Relaxed structures from a DFT study of CH3N(C)CH2CNCH2 adsorbed on Co(0001)

They can include metastable forms and reference structures, such as a clean host or a free molecule. Learned potentials proposed many of the starting structures, and made any amorphous part.

A slab (C5Co64H7N2, net moment 100.8 μB), relaxed in rev-vdW-DF2 with the first 32 atoms held:
78
Lattice="9.913 0 0 -4.9565 8.5849 0 0 0 25" pbc="T T F"
Co 0 1.431 6
Co 2.478 1.431 6
Co 4.957 1.431 6
Co 7.435 1.431 6
Co -1.239 3.577 6
Co 1.239 3.577 6
Co 3.717 3.577 6
Co 6.196 3.577 6
Co -2.478 5.723 6
Co 0 5.723 6
Co 2.478 5.723 6
Co 4.957 5.723 6
Co -3.717 7.87 6
Co -1.239 7.87 6
Co 1.239 7.87 6
Co 3.717 7.87 6
Co 1.239 0.715 8.001
Co 3.717 0.715 8.001
Co 6.196 0.715 8.001
Co 8.674 0.715 8.001
Co 0 2.862 8.001
Co 2.478 2.862 8.001
Co 4.957 2.862 8.001
Co 7.435 2.862 8.001
Co -1.239 5.008 8.001
Co 1.239 5.008 8.001
Co 3.717 5.008 8.001
Co 6.196 5.008 8.001
Co -2.478 7.154 8.001
Co 0 7.154 8.001
Co 2.478 7.154 8.001
Co 4.957 7.154 8.001
Co -0.009 1.442 10.002
Co 2.473 1.421 10.033
Co 4.961 1.442 10.018
Co 7.435 1.434 10.027
Co -1.232 3.579 10.037
Co 3.708 3.572 10.04
Co 6.21 3.589 10.034
Co 0.009 5.71 10.041
Co 2.479 5.715 10.035
Co 4.958 5.709 10.014
Co -1.247 7.857 10.045
Co 1.237 7.872 10.027
Co 3.717 7.87 10.022
Co 1.26 3.561 10.055
Co -2.468 5.745 10.056
Co -3.706 7.861 10.051
Co 4.908 7.116 11.94
Co 1.107 0.687 11.985
Co 3.828 0.712 11.969
Co 6.204 0.71 11.963
Co 8.648 0.707 11.956
Co 0 2.864 11.968
Co 5.007 2.879 11.98
Co 7.449 2.86 11.97
Co -1.232 5.01 11.984
Co 1.242 4.982 11.987
Co 3.722 5.046 12.039
Co 6.219 5.028 11.967
Co 0.034 7.133 11.965
Co 2.471 7.147 11.969
Co -2.457 7.138 12.132
Co 2.484 2.766 12.159
C 3.636 3.716 13.256
N 2.11 0.253 13.507
C 2.869 1.396 13.518
C -2.648 7.594 14.112
N 3.973 3.257 14.477
H -3.56 7.138 14.506
H -1.748 7.487 14.731
C 3.43 1.946 14.812
H 5.093 4.929 14.974
H 4.224 1.307 15.243
C 4.762 3.995 15.446
H 2.62 2.047 15.564
H 5.643 3.408 15.75
H 4.158 4.231 16.338

A slab (C5Co64H7N2, net moment 101.1 μB), relaxed in rev-vdW-DF2 with the first 32 atoms held:
78
Lattice="9.913 0 0 -4.9565 8.5849 0 0 0 25" pbc="T T F"
Co 0 1.431 6
Co 2.478 1.431 6
Co 4.957 1.431 6
Co 7.435 1.431 6
Co -1.239 3.577 6
Co 1.239 3.577 6
Co 3.717 3.577 6
Co 6.196 3.577 6
Co -2.478 5.723 6
Co 0 5.723 6
Co 2.478 5.723 6
Co 4.957 5.723 6
Co -3.717 7.87 6
Co -1.239 7.87 6
Co 1.239 7.87 6
Co 3.717 7.87 6
Co 1.239 0.715 8.001
Co 3.717 0.715 8.001
Co 6.196 0.715 8.001
Co 8.674 0.715 8.001
Co 0 2.862 8.001
Co 2.478 2.862 8.001
Co 4.957 2.862 8.001
Co 7.435 2.862 8.001
Co -1.239 5.008 8.001
Co 1.239 5.008 8.001
Co 3.717 5.008 8.001
Co 6.196 5.008 8.001
Co -2.478 7.154 8.001
Co 0 7.154 8.001
Co 2.478 7.154 8.001
Co 4.957 7.154 8.001
Co 4.978 1.431 9.999
Co 7.44 1.423 10.037
Co -1.23 3.558 10.035
Co 1.234 3.581 10.017
Co 3.726 3.576 10.022
Co 6.206 3.575 10.026
Co -2.462 5.716 10.021
Co 0.008 5.73 10.044
Co 2.48 5.724 10.036
Co 4.967 5.723 10.026
Co -3.716 7.884 10.045
Co -1.236 7.875 10.033
Co 3.709 7.869 10.041
Co 0.019 1.411 10.059
Co 2.472 1.423 10.051
Co 1.222 7.855 10.055
Co 2.475 2.916 11.939
Co 6.201 0.708 11.968
Co 8.675 0.709 11.985
Co 3.762 0.835 11.978
Co 0.009 2.832 11.969
Co 7.429 2.847 11.969
Co 4.968 2.886 11.954
Co -1.247 4.952 11.985
Co 1.277 4.982 12.04
Co 3.722 5.014 11.968
Co 6.193 5.006 11.962
Co -2.523 7.07 11.969
Co 4.93 7.138 11.964
Co 2.462 7.16 11.987
Co 1.219 0.708 12.134
Co -0.072 7.184 12.17
C 0.16 5.706 13.263
N 2.909 0.183 13.518
C -1.445 7.539 13.53
C 1.725 0.633 14.11
H 1.786 1.651 14.505
N -0.426 5.628 14.474
H -3.776 8.493 14.728
C -1.282 6.757 14.816
H 0.437 3.806 14.959
H -2.244 6.394 15.225
C -0.199 4.562 15.434
H -0.793 7.388 15.588
H -1.156 4.101 15.726
H 0.305 4.954 16.334

A slab (C5Co64H7N2, net moment 101.1 μB), relaxed in rev-vdW-DF2 with the first 32 atoms held:
78
Lattice="9.913 0 0 -4.9565 8.5849 0 0 0 25" pbc="T T F"
Co 0 1.431 6
Co 2.478 1.431 6
Co 4.957 1.431 6
Co 7.435 1.431 6
Co -1.239 3.577 6
Co 1.239 3.577 6
Co 3.717 3.577 6
Co 6.196 3.577 6
Co -2.478 5.723 6
Co 0 5.723 6
Co 2.478 5.723 6
Co 4.957 5.723 6
Co -3.717 7.87 6
Co -1.239 7.87 6
Co 1.239 7.87 6
Co 3.717 7.87 6
Co 1.239 0.715 8.001
Co 3.717 0.715 8.001
Co 6.196 0.715 8.001
Co 8.674 0.715 8.001
Co 0 2.862 8.001
Co 2.478 2.862 8.001
Co 4.957 2.862 8.001
Co 7.435 2.862 8.001
Co -1.239 5.008 8.001
Co 1.239 5.008 8.001
Co 3.717 5.008 8.001
Co 6.196 5.008 8.001
Co -2.478 7.154 8.001
Co 0 7.154 8.001
Co 2.478 7.154 8.001
Co 4.957 7.154 8.001
Co -0.004 1.429 10.032
Co 2.465 1.434 10.019
Co 4.978 1.435 10.017
Co 7.447 1.431 10.032
Co -1.236 3.58 10.031
Co 1.239 3.581 10.031
Co 3.721 3.579 10.042
Co 6.204 3.58 10.031
Co -2.467 5.732 10.03
Co -0.003 5.731 10.034
Co 2.497 5.709 10.049
Co -3.711 7.861 10.041
Co -1.235 7.869 10.018
Co 1.237 7.862 10.042
Co 3.721 7.862 10.034
Co 4.944 5.707 10.051
Co 1.188 0.708 11.959
Co 6.25 0.71 11.96
Co 8.677 0.702 11.976
Co 3.726 0.797 11.979
Co 2.366 2.836 12.026
Co 5.076 2.844 12.027
Co -0.01 2.866 11.972
Co 7.453 2.865 11.973
Co -1.236 5.001 11.98
Co 1.203 5.038 11.954
Co 6.239 5.04 11.951
Co 2.479 7.141 11.972
Co 4.96 7.139 11.974
Co 3.71 5.027 12.129
Co -2.48 7.168 12.053
Co 0.005 7.167 12.06
C -1.238 8.049 13.231
C 3.673 1.996 13.445
N 3.74 3.363 13.35
C 3.704 4.564 14.094
N -1.268 8.432 14.53
H 2.773 4.745 14.642
H 4.63 4.803 14.63
C 3.642 1.285 14.784
H 2.716 1.547 15.336
H -1.27 6.487 15.254
H 4.505 1.594 15.407
C -1.36 7.508 15.645
H -2.33 7.611 16.162
H -0.55 7.692 16.37

A slab (C5Co64H7N2, net moment 101.1 μB), relaxed in rev-vdW-DF2 with the first 32 atoms held:
78
Lattice="9.913 0 0 -4.9565 8.5849 0 0 0 25" pbc="T T F"
Co 0 1.431 6
Co 2.478 1.431 6
Co 4.957 1.431 6
Co 7.435 1.431 6
Co -1.239 3.577 6
Co 1.239 3.577 6
Co 3.717 3.577 6
Co 6.196 3.577 6
Co -2.478 5.723 6
Co 0 5.723 6
Co 2.478 5.723 6
Co 4.957 5.723 6
Co -3.717 7.87 6
Co -1.239 7.87 6
Co 1.239 7.87 6
Co 3.717 7.87 6
Co 1.239 0.715 8.001
Co 3.717 0.715 8.001
Co 6.196 0.715 8.001
Co 8.674 0.715 8.001
Co 0 2.862 8.001
Co 2.478 2.862 8.001
Co 4.957 2.862 8.001
Co 7.435 2.862 8.001
Co -1.239 5.008 8.001
Co 1.239 5.008 8.001
Co 3.717 5.008 8.001
Co 6.196 5.008 8.001
Co -2.478 7.154 8.001
Co 0 7.154 8.001
Co 2.478 7.154 8.001
Co 4.957 7.154 8.001
Co -0.006 1.432 10.011
Co 2.501 1.447 10.043
Co 4.959 1.423 10.036
Co 7.431 1.42 10.033
Co -1.24 3.578 10.035
Co 1.253 3.566 10.038
Co 3.711 3.562 10.036
Co 6.204 3.57 10.029
Co -2.477 5.729 10.039
Co 0.001 5.717 10.034
Co 2.479 5.731 10.036
Co 4.958 5.701 10.013
Co -3.699 7.865 10.038
Co 1.245 7.869 10.04
Co 3.711 7.871 10.03
Co -1.246 7.859 10.053
Co 1.223 0.729 11.937
Co 3.712 4.973 11.943
Co 4.987 7.088 11.944
Co 3.755 0.681 12.023
Co 6.187 0.719 11.979
Co 8.688 0.742 12.03
Co 7.445 2.845 11.976
Co -0.018 2.877 11.953
Co 4.976 2.866 11.96
Co -1.245 5.024 11.978
Co 1.248 5.016 11.972
Co 6.206 4.982 11.964
Co 0.017 7.139 11.972
Co 2.463 2.91 12.106
Co -2.502 7.138 12.124
Co 2.471 7.143 12.075
C 3.772 7.892 13.2
N 2.561 0.837 13.503
C -3.214 8.324 13.552
C 2.384 2.17 13.992
N 4.473 7.496 14.299
H 1.443 2.35 14.532
H 3.27 2.541 14.523
H 3.049 6.036 14.749
C -4.188 8.156 14.707
H 0.54 0.552 15.165
C 3.963 6.452 15.19
H 4.714 5.654 15.299
H -3.729 7.523 15.484
H 3.733 6.878 16.181

A slab (C5Co64H7N2, net moment 100.9 μB), relaxed in rev-vdW-DF2 with the first 32 atoms held:
78
Lattice="9.913 0 0 -4.9565 8.5849 0 0 0 25" pbc="T T F"
Co 0 1.431 6
Co 2.478 1.431 6
Co 4.957 1.431 6
Co 7.435 1.431 6
Co -1.239 3.577 6
Co 1.239 3.577 6
Co 3.717 3.577 6
Co 6.196 3.577 6
Co -2.478 5.723 6
Co 0 5.723 6
Co 2.478 5.723 6
Co 4.957 5.723 6
Co -3.717 7.87 6
Co -1.239 7.87 6
Co 1.239 7.87 6
Co 3.717 7.87 6
Co 1.239 0.715 8.001
Co 3.717 0.715 8.001
Co 6.196 0.715 8.001
Co 8.674 0.715 8.001
Co 0 2.862 8.001
Co 2.478 2.862 8.001
Co 4.957 2.862 8.001
Co 7.435 2.862 8.001
Co -1.239 5.008 8.001
Co 1.239 5.008 8.001
Co 3.717 5.008 8.001
Co 6.196 5.008 8.001
Co -2.478 7.154 8.001
Co 0 7.154 8.001
Co 2.478 7.154 8.001
Co 4.957 7.154 8.001
Co -0.011 1.417 10.046
Co 2.491 1.43 10.026
Co 4.956 1.434 10.043
Co 7.447 1.419 10.042
Co -1.24 3.57 10.034
Co 1.244 3.571 10.032
Co 3.726 3.57 10.017
Co 6.185 3.569 10.043
Co -2.47 5.721 10.031
Co -0.002 5.722 10.034
Co 2.481 5.721 10.033
Co 4.97 5.724 10.009
Co -3.707 7.872 10.024
Co -1.233 7.868 10.034
Co 1.245 7.868 10.032
Co 3.723 7.881 10.054
Co 1.265 0.738 11.95
Co 3.717 0.698 11.982
Co 6.174 0.732 11.963
Co -0.003 2.854 11.97
Co 2.456 2.851 12.017
Co 7.425 2.856 11.973
Co -1.237 4.997 11.976
Co 1.192 5.002 11.961
Co 3.743 5.049 12.029
Co 6.235 5.005 11.957
Co 2.428 7.113 12.027
Co 5.039 7.146 11.99
Co -2.466 7.155 11.971
Co 0 7.157 11.976
Co 8.642 0.759 12.121
Co 4.953 2.856 12.083
C 3.685 3.685 13.246
C 3.349 6.135 13.526
N 3.881 7.389 13.46
C 8.6 0.071 14.048
H 9.482 0.494 14.544
H 7.665 0.15 14.62
N 3.452 3.98 14.55
C 3.106 5.38 14.821
H 2.045 5.448 15.139
H 3.536 2.007 15.198
C 3.16 2.973 15.556
H 3.735 5.78 15.638
H 2.072 2.891 15.729
H 3.655 3.231 16.506
